Relaxed structures: GaAs0.75Sb0.25/AlAs on AlAs0.875Sb0.125(001)

Each layer is strained to the substrate's lattice, and an alloy is one quasirandom cell.

A superlattice of the two layers (Al24As42Ga24Sb6), relaxed in r2SCAN:
96
Lattice="8.1006 0 0 0 8.1006 0 0 0 34.2216" pbc="T T T"
Ga 0.072 4.024 0.644
Ga 8.097 0.026 0.732
Ga 3.973 4.051 0.686
Ga 4.055 0.002 0.767
As 2.008 0.02 2.136
As 2.003 4.028 2.124
As 6.097 0.027 2.188
Sb 6.094 4.038 2.185
Ga 1.953 6.074 3.486
Ga 2.02 2.022 3.576
Ga 6.183 6.174 3.644
Ga 6.08 1.945 3.723
As 0.054 2.009 5.061
As 3.996 2.006 5.06
As 0.074 6.092 5.052
Sb 4.011 6.087 5.056
Ga 0.11 0.001 6.479
Ga 0.093 4.049 6.459
Ga 3.956 3.956 6.537
Ga 3.938 0.087 6.56
As 2.005 0.014 8.011
Sb 6.09 0.016 8.01
As 2.008 4.035 8.004
Sb 6.091 4.033 8.012
Ga 2.011 2.011 9.428
Ga 2.024 6.088 9.413
Ga 6.09 2.024 9.625
Ga 6.071 6.076 9.598
As 0.059 2.01 10.911
As 3.995 2.011 10.916
As 0.051 6.092 10.913
As 3.993 6.092 10.915
Ga 0.028 0.019 12.341
Ga 0.107 4.036 12.265
Ga 3.935 4.053 12.289
Ga 4.021 0.001 12.365
As 6.093 0.025 13.744
Sb 6.087 4.041 13.743
As 2.007 0.016 13.787
As 2.004 4.033 13.785
Ga 1.938 6.078 15.147
Ga 2.019 2.019 15.231
Ga 6.176 6.175 15.203
Ga 6.077 1.945 15.282
As 0.01 2.008 16.672
As 4.037 2.004 16.674
As 0.019 6.094 16.673
Sb 4.042 6.091 16.662
Al 0.019 0.007 18.096
Al 8.098 4.044 18.064
Al 4.032 0.095 18.189
Al 4.054 3.951 18.152
As 6.1 0.017 19.521
As 2.003 4.032 19.514
As 6.1 4.03 19.515
As 2.001 0.018 19.558
Al 6.1 2.025 20.942
Al 2.022 6.067 20.916
Al 6.078 6.073 20.907
Al 2.002 2.034 20.952
As 4.053 2.027 22.32
As 4.053 6.072 22.313
As 8.098 6.072 22.321
As 8.098 2.028 22.364
Al 4.052 4.051 23.724
Al 8.098 4.058 23.74
Al -0.001 8.091 23.737
Al 4.051 8.098 23.721
As 2.029 4.053 25.13
As 6.071 4.053 25.131
As 2.029 8.097 25.13
As 6.071 8.097 25.131
Al 2.025 2.025 26.53
Al 6.074 2.027 26.528
Al 2.027 6.074 26.534
Al 6.073 6.073 26.532
As 4.052 2.028 27.931
As 8.098 2.028 27.931
As 4.052 6.071 27.93
As 8.098 6.071 27.931
Al 0 4.05 29.341
Al 4.049 4.052 29.337
Al 4.057 8.097 29.321
Al 8.093 8.099 29.326
As 2.028 4.054 30.745
As 6.072 4.054 30.743
As 2.028 8.096 30.701
As 6.071 8.096 30.735
Al 2.036 2.001 32.111
Al 6.065 2.022 32.132
Al 2.025 6.099 32.128
Al 6.074 6.077 32.149
As 0.011 2.002 33.485
As 4.041 2.006 33.534
As 0.01 6.096 33.533
As 4.039 6.097 33.539
